Relaxed point defects in GaAl7O12 (R-3)

Each is one defect in a periodic cell, named by the atoms that it adds and removes. Nearby atoms may have rearranged, and its site needn't be the most stable one. Unless it was free, the lattice is the bulk crystal's, which may come from another functional.

Mn in place of one Ga atom (Al28Ga3MnO48, charge +4, atomic moments summing to 3.8 μB), loosely relaxed in r2SCAN:
80
Lattice="-4.7878 -8.2928 0 -9.5756 0 0 0 -5.5285 -8.7039" pbc="T T T"
Al -11.922 -12.476 -8.488
Al -7.188 -12.375 -8.48
Al -9.616 -8.316 -8.481
Al -4.788 -8.293 -8.469
O -11.067 -11.051 -7.667
O -8.818 -9.769 -7.657
O -13.612 -12.392 -7.616
O -8.841 -12.353 -7.649
O -6.237 -11.044 -7.601
O -4.068 -9.809 -7.629
O -11.248 -8.178 -7.599
O -6.46 -8.156 -7.63
O -8.695 -6.888 -7.62
O -3.822 -6.913 -7.63
O -6.441 -5.655 -7.596
O -1.597 -5.586 -7.61
Al -11.988 -9.692 -6.786
Al -7.177 -9.656 -6.78
Al -4.765 -5.548 -6.789
Mn -9.573 -5.527 -6.743
Al -4.814 -11.009 -6.274
Al -2.42 -6.971 -6.267
Al -7.135 -6.917 -6.274
Ga -9.571 -11.065 -6.222
O -12.713 -10.967 -5.487
O -7.926 -8.392 -5.48
O -3.295 -5.533 -5.488
O -7.85 -10.945 -5.423
O -5.727 -9.658 -5.438
O -10.542 -9.631 -5.431
O -3.151 -8.426 -5.435
O -10.323 -6.783 -5.441
O -5.496 -6.806 -5.449
O -8.12 -5.56 -5.435
O -5.555 -4.321 -5.425
O -0.703 -4.255 -5.44
Al -9.558 -8.292 -4.593
Al -4.796 -8.3 -4.582
Al -2.391 -4.173 -4.595
Al -7.206 -4.132 -4.589
Al -7.153 -9.685 -4.111
Al -11.975 -9.647 -4.115
Al -4.806 -5.554 -4.115
Al -9.575 -5.532 -4.057
O -13.641 -9.596 -3.299
O -8.801 -9.509 -3.288
O -11.023 -8.289 -3.273
O -6.27 -8.268 -3.298
O -8.841 -7.017 -3.261
O -4.018 -7.012 -3.295
O -11.226 -5.424 -3.27
O -6.46 -5.42 -3.266
O -8.65 -4.152 -3.266
O -3.828 -4.211 -3.297
O -6.516 -2.872 -3.292
O -1.658 -2.892 -3.266
Ga -4.789 -2.769 -2.497
Al -11.948 -6.922 -2.442
Al -7.189 -6.909 -2.432
Al -9.583 -2.781 -2.433
Al -9.56 -8.279 -1.931
Ga -4.788 -8.294 -1.866
Al -2.379 -4.167 -1.935
Al -7.207 -4.143 -1.928
O -12.633 -8.199 -1.077
O -7.886 -8.179 -1.083
O -10.499 -6.912 -1.097
O -5.734 -6.85 -1.053
O -3.139 -5.662 -1.088
O -7.928 -5.636 -1.09
O -10.31 -4.046 -1.095
O -5.569 -4.022 -1.07
O -3.312 -2.815 -1.067
O -8.134 -2.748 -1.085
O -5.492 -1.46 -1.057
O -0.783 -1.539 -1.06
Al -9.581 -5.533 -0.254
Al -4.802 -5.471 -0.264
Al -7.147 -1.407 -0.268
Al -2.439 -1.421 -0.271

Mn in place of one Ga atom (Al28Ga3MnO48, charge +2, atomic moments summing to 2 μB), loosely relaxed in r2SCAN:
80
Lattice="-4.7878 -8.2928 0 -9.5756 0 0 0 -5.5285 -8.7039" pbc="T T T"
Al -11.938 -12.454 -8.486
Al -7.183 -12.405 -8.483
Al -9.598 -8.319 -8.477
Al -4.792 -8.295 -8.482
O -8.836 -12.354 -7.654
O -11.067 -11.048 -7.654
O -13.617 -12.357 -7.62
O -6.245 -11.053 -7.606
O -8.818 -9.774 -7.648
O -4.067 -9.8 -7.629
O -11.242 -8.177 -7.608
O -6.454 -8.164 -7.627
O -8.677 -6.905 -7.617
O -3.841 -6.916 -7.629
O -6.447 -5.648 -7.608
O -1.637 -5.606 -7.601
Al -11.981 -9.684 -6.786
Al -7.179 -9.663 -6.789
Al -4.774 -5.537 -6.789
Mn -9.569 -5.531 -6.724
Al -4.803 -11.017 -6.289
Al -2.422 -6.953 -6.288
Al -7.135 -6.919 -6.29
Ga -9.575 -11.059 -6.228
O -12.71 -10.96 -5.479
O -7.92 -8.395 -5.478
O -5.503 -6.809 -5.45
O -3.305 -5.534 -5.479
O -7.848 -10.947 -5.424
O -5.716 -9.663 -5.442
O -10.536 -9.624 -5.425
O -3.142 -8.421 -5.446
O -10.329 -6.787 -5.431
O -8.108 -5.558 -5.429
O -5.548 -4.319 -5.424
O -0.703 -4.25 -5.428
Al -9.553 -8.286 -4.586
Al -4.789 -8.292 -4.585
Al -2.396 -4.176 -4.588
Al -7.199 -4.129 -4.589
Al -7.151 -9.686 -4.117
Al -11.977 -9.646 -4.121
Al -4.813 -5.555 -4.119
Al -9.573 -5.532 -4.052
O -13.641 -9.596 -3.303
O -8.804 -9.51 -3.294
O -11.032 -8.287 -3.27
O -6.277 -8.269 -3.306
O -8.845 -7.017 -3.261
O -4.025 -7.018 -3.304
O -11.228 -5.419 -3.266
O -6.461 -5.416 -3.266
O -8.652 -4.153 -3.263
O -3.83 -4.21 -3.296
O -6.516 -2.873 -3.296
O -1.657 -2.887 -3.262
Ga -4.789 -2.768 -2.491
Al -11.959 -6.913 -2.434
Al -7.188 -6.907 -2.434
Al -9.577 -2.778 -2.429
Al -9.571 -8.28 -1.926
Ga -4.791 -8.291 -1.87
Al -7.2 -4.151 -1.925
Al -2.383 -4.168 -1.926
O -12.637 -8.194 -1.077
O -7.895 -8.189 -1.094
O -10.498 -6.906 -1.093
O -5.741 -6.853 -1.066
O -3.135 -5.661 -1.096
O -7.926 -5.646 -1.092
O -10.302 -4.048 -1.091
O -5.56 -4.036 -1.067
O -8.121 -2.752 -1.092
O -3.305 -2.805 -1.066
O -5.501 -1.469 -1.066
O -0.775 -1.541 -1.06
Al -4.79 -5.492 -0.262
Al -7.15 -1.398 -0.26
Al -2.431 -1.414 -0.261
Al -9.577 -5.534 -0.238

Mn in place of one Ga atom (Al28Ga3MnO48, atomic moments summing to 3.9 μB), loosely relaxed in r2SCAN:
80
Lattice="-4.7878 -8.2928 0 -9.5756 0 0 0 -5.5285 -8.7039" pbc="T T T"
Al -11.945 -12.423 -8.474
Al -7.185 -12.418 -8.474
Al -9.592 -8.318 -8.479
Al -4.789 -8.282 -8.478
O -8.844 -12.356 -7.651
O -13.567 -12.187 -7.67
O -11.05 -11.026 -7.653
O -8.81 -9.776 -7.654
O -6.253 -11.054 -7.609
O -4.062 -9.741 -7.623
O -11.231 -8.18 -7.597
O -6.448 -8.172 -7.623
O -8.634 -6.954 -7.645
O -3.86 -6.919 -7.62
O -1.714 -5.653 -7.646
O -6.454 -5.639 -7.604
Al -11.985 -9.671 -6.78
Al -7.172 -9.668 -6.784
Mn -9.569 -5.528 -6.796
Al -4.782 -5.544 -6.784
Al -4.777 -11.038 -6.314
Al -7.164 -6.926 -6.286
Al -2.395 -6.932 -6.264
Ga -9.576 -11.061 -6.232
O -12.701 -10.953 -5.46
O -5.71 -9.671 -5.45
O -7.922 -8.412 -5.461
O -3.322 -5.528 -5.466
O -7.853 -10.948 -5.423
O -10.537 -9.639 -5.41
O -3.142 -8.419 -5.44
O -5.514 -6.816 -5.447
O -8.093 -5.567 -5.417
O -5.552 -4.319 -5.422
O -0.721 -4.25 -5.445
O -10.384 -6.853 -5.326
Al -9.571 -8.294 -4.574
Al -4.788 -8.301 -4.589
Al -2.386 -4.173 -4.596
Al -7.207 -4.15 -4.59
Al -11.986 -9.662 -4.117
Al -7.157 -9.676 -4.127
Al -9.587 -5.563 -4.115
Al -4.797 -5.554 -4.125
O -13.642 -9.596 -3.296
O -8.81 -9.517 -3.29
O -6.274 -8.277 -3.3
O -8.843 -7.025 -3.254
O -4.025 -7.019 -3.303
O -11.226 -5.41 -3.269
O -6.45 -5.419 -3.258
O -8.66 -4.17 -3.279
O -3.831 -4.197 -3.301
O -6.513 -2.886 -3.29
O -1.659 -2.883 -3.268
O -11.044 -8.321 -3.222
Ga -4.789 -2.77 -2.481
Al -11.958 -6.905 -2.432
Al -7.19 -6.911 -2.427
Al -9.573 -2.784 -2.436
Al -9.575 -8.281 -1.921
Ga -4.787 -8.296 -1.873
Al -7.193 -4.158 -1.931
Al -2.376 -4.152 -1.939
O -12.644 -8.174 -1.062
O -7.904 -8.186 -1.102
O -10.496 -6.898 -1.091
O -5.744 -6.857 -1.07
O -7.925 -5.644 -1.096
O -3.122 -5.636 -1.131
O -10.297 -4.046 -1.098
O -5.55 -4.041 -1.065
O -8.11 -2.758 -1.111
O -3.296 -2.788 -1.069
O -0.765 -1.556 -1.072
O -5.507 -1.468 -1.055
Al -9.571 -5.529 -0.239
Al -4.762 -5.499 -0.247
Al -7.166 -1.393 -0.246
Al -2.417 -1.393 -0.236

Mn in place of one Ga atom (Al28Ga3MnO48, charge -2, atomic moments summing to 3.9 μB), loosely relaxed in r2SCAN:
80
Lattice="-4.7878 -8.2928 0 -9.5756 0 0 0 -5.5285 -8.7039" pbc="T T T"
Al -11.913 -12.424 -8.479
Al -7.224 -12.401 -8.478
Al -9.589 -8.354 -8.479
Al -4.788 -8.294 -8.469
O -13.509 -12.093 -7.67
O -8.504 -7.139 -7.67
O -1.924 -5.655 -7.669
O -8.876 -12.355 -7.646
O -6.259 -11.055 -7.586
O -11.049 -11.016 -7.644
O -8.8 -9.804 -7.646
O -4.061 -9.727 -7.613
O -11.237 -8.19 -7.586
O -6.393 -8.207 -7.612
O -3.909 -6.949 -7.612
O -6.441 -5.639 -7.587
Mn -9.573 -5.533 -7.309
Al -12.001 -9.662 -6.762
Al -7.152 -9.659 -6.762
Al -4.785 -5.565 -6.762
Al -4.79 -11.085 -6.269
Al -7.2 -6.898 -6.27
Al -2.369 -6.902 -6.271
Ga -9.575 -11.059 -6.228
O -12.69 -10.939 -5.45
O -7.911 -8.423 -5.451
O -3.336 -5.526 -5.451
O -7.862 -10.942 -5.41
O -5.701 -9.668 -5.415
O -10.534 -9.635 -5.411
O -3.141 -8.402 -5.416
O -10.364 -6.852 -5.38
O -5.518 -6.819 -5.415
O -8.039 -5.555 -5.382
O -5.541 -4.311 -5.411
O -0.748 -4.19 -5.382
Al -9.573 -8.267 -4.593
Al -7.207 -4.163 -4.594
Al -2.369 -4.165 -4.594
Al -4.786 -8.295 -4.491
Al -9.575 -5.532 -4.28
Al -11.993 -9.656 -4.11
Al -7.151 -9.667 -4.11
Al -4.792 -5.561 -4.11
O -13.628 -9.597 -3.272
O -8.818 -9.517 -3.297
O -6.282 -8.28 -3.273
O -8.848 -7.012 -3.287
O -4.026 -7.006 -3.274
O -11.222 -5.417 -3.287
O -8.655 -4.16 -3.287
O -3.831 -4.192 -3.297
O -6.502 -2.88 -3.298
O -11.032 -8.311 -3.242
O -6.439 -5.402 -3.243
O -1.679 -2.879 -3.243
Ga -4.788 -2.767 -2.48
Al -11.959 -6.901 -2.445
Al -7.196 -6.909 -2.445
Al -9.571 -2.781 -2.445
Al -9.584 -8.266 -1.948
Al -7.201 -4.172 -1.949
Al -2.364 -4.156 -1.948
Ga -4.787 -8.299 -1.537
O -12.481 -8.183 -1.08
O -7.931 -8.184 -1.138
O -10.467 -6.881 -1.095
O -5.825 -6.723 -1.081
O -7.96 -5.63 -1.096
O -3.118 -5.629 -1.138
O -10.298 -4.087 -1.096
O -5.557 -4.026 -1.064
O -8.1 -2.783 -1.139
O -3.313 -2.803 -1.065
O -0.842 -1.692 -1.08
O -5.492 -1.472 -1.065
Al -9.575 -5.531 -0.235
Al -4.759 -5.466 -0.231
Al -7.14 -1.442 -0.232
Al -2.463 -1.392 -0.23

Mn in place of one Ga atom (Al28Ga3MnO48, charge -4, atomic moments summing to 3.9 μB), loosely relaxed in r2SCAN:
80
Lattice="-4.7878 -8.2928 0 -9.5756 0 0 0 -5.5285 -8.7039" pbc="T T T"
Al -4.786 -8.295 -8.64
Al -11.938 -12.412 -8.466
Al -7.221 -12.428 -8.466
Al -9.565 -8.338 -8.466
O -8.855 -12.398 -7.676
O -13.552 -12.156 -7.677
O -11.096 -11.015 -7.675
O -8.774 -9.766 -7.677
O -8.536 -7.068 -7.676
O -1.848 -5.661 -7.677
O -6.237 -11.087 -7.599
O -4.054 -9.736 -7.64
O -11.219 -8.156 -7.6
O -6.402 -8.207 -7.64
O -3.904 -6.939 -7.639
O -6.481 -5.642 -7.6
Mn -9.574 -5.533 -6.953
Al -11.969 -9.669 -6.804
Al -7.174 -9.681 -6.804
Al -4.794 -5.534 -6.804
Al -4.789 -11.049 -6.3
Al -7.17 -6.919 -6.299
Al -2.402 -6.92 -6.3
Ga -9.573 -11.061 -5.652
O -12.706 -10.939 -5.489
O -7.904 -8.41 -5.489
O -3.327 -5.539 -5.49
O -7.577 -10.944 -5.426
O -5.646 -9.634 -5.444
O -10.672 -9.391 -5.425
O -3.197 -8.371 -5.443
O -5.517 -6.883 -5.444
O -10.394 -6.8 -5.352
O -8.067 -5.606 -5.353
O -5.684 -4.554 -5.425
O -0.688 -4.19 -5.353
Al -4.786 -8.296 -4.589
Al -9.557 -8.208 -4.579
Al -7.266 -4.177 -4.579
Al -2.327 -4.209 -4.58
Al -9.575 -5.53 -4.177
Al -7.1 -9.657 -4.134
Al -12.026 -9.617 -4.134
Al -4.81 -5.611 -4.134
O -13.674 -9.588 -3.291
O -8.682 -9.273 -3.295
O -6.253 -8.243 -3.291
O -4.009 -7.05 -3.291
O -8.863 -6.947 -3.255
O -11.159 -5.44 -3.255
O -3.689 -4.432 -3.296
O -8.705 -4.205 -3.254
O -6.783 -2.884 -3.295
O -11.06 -8.299 -3.196
O -6.436 -5.433 -3.198
O -1.653 -2.859 -3.198
Ga -4.789 -2.766 -3.219
Al -11.934 -6.876 -2.408
Al -7.231 -6.901 -2.408
Al -9.561 -2.814 -2.409
Al -9.586 -8.322 -1.912
Ga -4.787 -8.295 -1.871
Al -7.153 -4.147 -1.914
Al -2.41 -4.125 -1.914
O -7.907 -8.175 -1.126
O -10.493 -6.903 -1.067
O -3.122 -5.652 -1.126
O -7.93 -5.643 -1.066
O -10.304 -4.052 -1.067
O -8.121 -2.766 -1.126
O -12.658 -8.179 -1.046
O -5.741 -6.878 -1.047
O -5.583 -4.094 -1.017
O -3.241 -2.79 -1.019
O -0.75 -1.538 -1.046
O -5.538 -1.417 -1.018
Al -4.771 -5.489 -0.233
Al -7.154 -1.422 -0.233
Al -2.438 -1.39 -0.233
Al -9.576 -5.531 -0.091

Mn in place of one Ga atom (Al28Ga3MnO48, charge -3, atomic moments summing to 4.7 μB), loosely relaxed in r2SCAN:
80
Lattice="-4.7878 -8.2928 0 -9.5756 0 0 0 -5.5285 -8.7039" pbc="T T T"
Al -11.894 -12.428 -8.493
Al -7.23 -12.384 -8.49
Al -9.6 -8.367 -8.492
Al -4.788 -8.295 -8.482
O -13.501 -12.085 -7.667
O -8.504 -7.144 -7.665
O -1.933 -5.652 -7.666
O -8.877 -12.354 -7.647
O -11.046 -11.017 -7.647
O -6.263 -11.05 -7.572
O -8.803 -9.806 -7.648
O -4.063 -9.726 -7.623
O -11.239 -8.197 -7.572
O -6.39 -8.205 -7.622
O -3.909 -6.952 -7.622
O -6.434 -5.638 -7.573
Mn -9.575 -5.529 -7.169
Al -12.004 -9.666 -6.764
Al -7.154 -9.653 -6.765
Al -4.779 -5.567 -6.764
Al -4.792 -11.069 -6.27
Al -7.186 -6.904 -6.272
Al -2.382 -6.913 -6.272
Ga -9.574 -11.059 -6.235
O -12.677 -10.954 -5.479
O -7.93 -8.427 -5.479
O -3.329 -5.507 -5.479
O -7.866 -10.944 -5.417
O -5.71 -9.666 -5.433
O -10.53 -9.638 -5.418
O -3.138 -8.41 -5.433
O -10.366 -6.843 -5.381
O -5.514 -6.813 -5.432
O -8.044 -5.56 -5.383
O -5.541 -4.305 -5.418
O -0.74 -4.192 -5.383
Al -9.573 -8.267 -4.596
Al -7.207 -4.162 -4.595
Al -2.37 -4.165 -4.595
Al -4.787 -8.295 -4.413
Al -9.574 -5.531 -4.244
Al -11.992 -9.659 -4.125
Al -7.155 -9.666 -4.125
Al -4.791 -5.56 -4.126
O -13.611 -9.647 -3.357
O -6.334 -8.271 -3.357
O -3.991 -6.967 -3.359
O -8.82 -9.521 -3.306
O -11.018 -8.309 -3.264
O -8.841 -7.011 -3.291
O -11.224 -5.426 -3.29
O -6.447 -5.392 -3.264
O -8.66 -4.154 -3.29
O -3.834 -4.191 -3.306
O -6.497 -2.88 -3.307
O -1.683 -2.89 -3.264
Al -12.006 -6.93 -2.46
Al -7.148 -6.936 -2.461
Ga -4.787 -2.767 -2.484
Al -9.572 -2.726 -2.46
Al -9.582 -8.252 -1.951
Al -7.216 -4.178 -1.952
Al -2.351 -4.164 -1.952
O -12.356 -8.185 -1.09
O -7.925 -8.185 -1.142
O -10.436 -6.866 -1.098
O -5.886 -6.616 -1.089
O -7.987 -5.61 -1.098
O -3.122 -5.633 -1.143
O -10.301 -4.121 -1.098
O -5.567 -4.008 -1.068
O -8.102 -2.776 -1.143
O -3.323 -2.821 -1.067
O -0.905 -1.797 -1.089
O -5.472 -1.474 -1.067
Ga -4.787 -8.298 -1.02
Al -9.574 -5.532 -0.241
Al -4.765 -5.456 -0.24
Al -7.128 -1.442 -0.24
Al -2.469 -1.402 -0.239

Mn in place of one Ga atom (Al28Ga3MnO48, charge -1, atomic moments summing to 4.7 μB), loosely relaxed in r2SCAN:
80
Lattice="-4.7878 -8.2928 0 -9.5756 0 0 0 -5.5285 -8.7039" pbc="T T T"
Al -11.943 -12.425 -8.471
Al -7.208 -12.426 -8.471
Al -9.574 -8.326 -8.471
Al -4.786 -8.294 -8.471
O -8.87 -12.357 -7.653
O -13.544 -12.145 -7.672
O -11.053 -11.021 -7.653
O -8.802 -9.798 -7.654
O -8.532 -7.078 -7.672
O -1.861 -5.659 -7.673
O -6.257 -11.067 -7.602
O -4.059 -9.742 -7.618
O -11.227 -8.18 -7.602
O -6.405 -8.2 -7.617
O -3.896 -6.94 -7.616
O -6.454 -5.635 -7.602
Mn -9.575 -5.531 -6.962
Al -11.99 -9.662 -6.781
Al -7.157 -9.666 -6.78
Al -4.79 -5.556 -6.78
Al -4.784 -11.072 -6.281
Al -7.192 -6.911 -6.281
Al -2.384 -6.905 -6.281
Ga -9.574 -11.059 -6.231
O -12.69 -10.944 -5.454
O -7.916 -8.422 -5.454
O -3.331 -5.524 -5.454
O -7.857 -10.945 -5.414
O -5.707 -9.668 -5.44
O -10.534 -9.631 -5.416
O -3.139 -8.408 -5.441
O -10.378 -6.842 -5.352
O -5.516 -6.814 -5.439
O -8.04 -5.572 -5.353
O -5.545 -4.313 -5.415
O -0.732 -4.183 -5.354
Al -9.574 -8.271 -4.587
Al -4.787 -8.296 -4.594
Al -7.203 -4.16 -4.587
Al -2.373 -4.164 -4.587
Al -9.575 -5.531 -4.191
Al -11.983 -9.661 -4.123
Al -7.16 -9.672 -4.123
Al -4.793 -5.552 -4.123
O -13.639 -9.593 -3.297
O -8.821 -9.515 -3.298
O -6.275 -8.272 -3.297
O -8.858 -7.017 -3.266
O -4.023 -7.018 -3.298
O -11.221 -5.408 -3.264
O -8.646 -4.166 -3.265
O -3.827 -4.192 -3.296
O -6.502 -2.884 -3.298
O -11.053 -8.314 -3.226
O -6.425 -5.419 -3.227
O -1.671 -2.858 -3.227
Ga -4.788 -2.767 -2.479
Al -11.956 -6.893 -2.431
Al -7.205 -6.911 -2.431
Al -9.565 -2.787 -2.431
Al -9.588 -8.279 -1.939
Ga -4.787 -8.295 -1.873
Al -7.19 -4.17 -1.939
Al -2.371 -4.147 -1.939
O -12.646 -8.18 -1.054
O -7.927 -8.189 -1.137
O -10.501 -6.898 -1.092
O -5.747 -6.867 -1.056
O -7.929 -5.651 -1.092
O -3.124 -5.63 -1.136
O -10.296 -4.048 -1.091
O -5.548 -4.044 -1.064
O -8.098 -2.777 -1.137
O -3.301 -2.787 -1.065
O -5.513 -1.471 -1.064
O -0.756 -1.549 -1.055
Al -9.576 -5.532 -0.236
Al -4.763 -5.497 -0.234
Al -7.164 -1.424 -0.234
Al -2.435 -1.38 -0.235

Mn in place of one Ga atom (Al28Ga3MnO48, charge +1, atomic moments summing to 2.9 μB), loosely relaxed in r2SCAN:
80
Lattice="-4.7878 -8.2928 0 -9.5756 0 0 0 -5.5285 -8.7039" pbc="T T T"
Al -11.938 -12.452 -8.48
Al -7.187 -12.409 -8.481
Al -9.599 -8.316 -8.48
Al -4.788 -8.295 -8.486
O -8.839 -12.355 -7.651
O -11.067 -11.047 -7.651
O -8.819 -9.772 -7.652
O -13.623 -12.343 -7.615
O -6.246 -11.059 -7.603
O -4.064 -9.802 -7.63
O -11.24 -8.176 -7.603
O -6.454 -8.168 -7.63
O -8.663 -6.911 -7.615
O -3.843 -6.914 -7.63
O -6.451 -5.649 -7.604
O -1.65 -5.627 -7.616
Al -11.981 -9.68 -6.784
Al -7.178 -9.666 -6.784
Al -4.779 -5.538 -6.784
Mn -9.576 -5.53 -6.728
Al -4.794 -11.023 -6.288
Al -7.145 -6.926 -6.288
Al -2.422 -6.939 -6.288
Ga -9.574 -11.059 -6.232
O -12.705 -10.957 -5.47
O -7.92 -8.401 -5.47
O -3.311 -5.53 -5.471
O -7.851 -10.946 -5.422
O -5.714 -9.663 -5.448
O -10.536 -9.625 -5.423
O -3.14 -8.416 -5.449
O -10.324 -6.786 -5.432
O -5.507 -6.811 -5.447
O -8.113 -5.553 -5.433
O -5.549 -4.318 -5.422
O -0.711 -4.255 -5.433
Al -9.552 -8.293 -4.585
Al -4.787 -8.296 -4.583
Al -2.402 -4.171 -4.585
Al -7.195 -4.131 -4.585
Al -11.983 -9.652 -4.121
Al -7.152 -9.677 -4.121
Al -4.801 -5.556 -4.121
Al -9.575 -5.531 -4.051
O -13.638 -9.592 -3.299
O -8.805 -9.511 -3.29
O -11.031 -8.287 -3.27
O -6.274 -8.274 -3.299
O -8.841 -7.018 -3.27
O -4.025 -7.018 -3.3
O -11.23 -5.424 -3.27
O -6.46 -5.413 -3.27
O -8.655 -4.151 -3.27
O -3.832 -4.207 -3.29
O -6.513 -2.873 -3.291
O -1.659 -2.891 -3.27
Ga -4.788 -2.767 -2.488
Al -11.961 -6.915 -2.429
Al -7.184 -6.905 -2.43
Al -9.581 -2.773 -2.43
Al -9.565 -8.281 -1.925
Ga -4.787 -8.296 -1.876
Al -2.385 -4.165 -1.925
Al -7.199 -4.149 -1.926
O -12.638 -8.186 -1.071
O -7.893 -8.186 -1.091
O -10.494 -6.904 -1.099
O -5.745 -6.857 -1.072
O -3.139 -5.661 -1.092
O -7.927 -5.642 -1.1
O -10.305 -4.051 -1.098
O -5.56 -4.036 -1.066
O -3.303 -2.802 -1.066
O -8.118 -2.748 -1.093
O -0.766 -1.553 -1.071
O -5.5 -1.465 -1.066
Al -4.797 -5.499 -0.26
Al -7.15 -1.393 -0.26
Al -2.416 -1.41 -0.26
Al -9.575 -5.532 -0.241

Mn in place of one Ga atom (Al28Ga3MnO48, charge +3, atomic moments summing to 1.1 μB), loosely relaxed in r2SCAN:
80
Lattice="-4.7878 -8.2928 0 -9.5756 0 0 0 -5.5285 -8.7039" pbc="T T T"
Al -11.933 -12.453 -8.495
Al -7.177 -12.404 -8.477
Al -9.591 -8.308 -8.474
Al -4.791 -8.282 -8.478
O -8.835 -12.352 -7.653
O -11.067 -11.042 -7.657
O -13.619 -12.364 -7.616
O -6.24 -11.05 -7.606
O -8.811 -9.77 -7.645
O -4.067 -9.796 -7.635
O -11.236 -8.172 -7.612
O -6.452 -8.16 -7.63
O -8.658 -6.905 -7.622
O -3.836 -6.908 -7.633
O -6.449 -5.639 -7.604
O -1.632 -5.619 -7.611
Al -11.979 -9.673 -6.793
Al -7.176 -9.66 -6.788
Al -4.774 -5.538 -6.787
Mn -9.569 -5.533 -6.723
Al -4.819 -11.017 -6.294
Al -7.139 -6.92 -6.295
Al -2.422 -6.944 -6.29
Ga -9.572 -11.057 -6.22
O -12.716 -10.983 -5.513
O -7.916 -8.399 -5.475
O -5.508 -6.811 -5.453
O -3.314 -5.54 -5.474
O -7.844 -10.951 -5.424
O -5.72 -9.663 -5.444
O -10.54 -9.624 -5.427
O -3.139 -8.424 -5.449
O -10.319 -6.785 -5.444
O -8.115 -5.56 -5.438
O -5.551 -4.319 -5.426
O -0.708 -4.255 -5.438
Al -9.551 -8.287 -4.591
Al -4.789 -8.292 -4.598
Al -2.398 -4.184 -4.598
Al -7.196 -4.136 -4.592
Al -7.15 -9.694 -4.113
Al -11.96 -9.624 -4.113
Al -4.808 -5.554 -4.126
Al -9.573 -5.528 -4.057
O -13.636 -9.601 -3.323
O -8.803 -9.506 -3.294
O -11.024 -8.275 -3.27
O -6.276 -8.265 -3.308
O -8.847 -7.013 -3.268
O -4.024 -7.021 -3.307
O -11.225 -5.416 -3.273
O -6.456 -5.421 -3.259
O -8.643 -4.157 -3.272
O -3.827 -4.209 -3.296
O -6.515 -2.868 -3.307
O -1.651 -2.889 -3.26
Ga -4.784 -2.766 -2.499
Al -11.958 -6.905 -2.439
Al -7.2 -6.908 -2.442
Al -9.566 -2.782 -2.442
Al -9.567 -8.276 -1.93
Ga -4.788 -8.289 -1.879
Al -2.384 -4.161 -1.93
Al -7.202 -4.144 -1.928
O -12.637 -8.187 -1.081
O -7.89 -8.179 -1.094
O -10.495 -6.902 -1.099
O -3.134 -5.658 -1.093
O -7.919 -5.643 -1.091
O -10.301 -4.044 -1.093
O -5.566 -4.021 -1.071
O -3.308 -2.798 -1.071
O -8.125 -2.747 -1.101
O -5.506 -1.459 -1.062
O -0.768 -1.539 -1.075
O -5.727 -6.853 -1.047
Al -4.788 -5.467 -0.271
Al -7.163 -1.397 -0.26
Al -2.421 -1.41 -0.26
Al -9.572 -5.534 -0.236
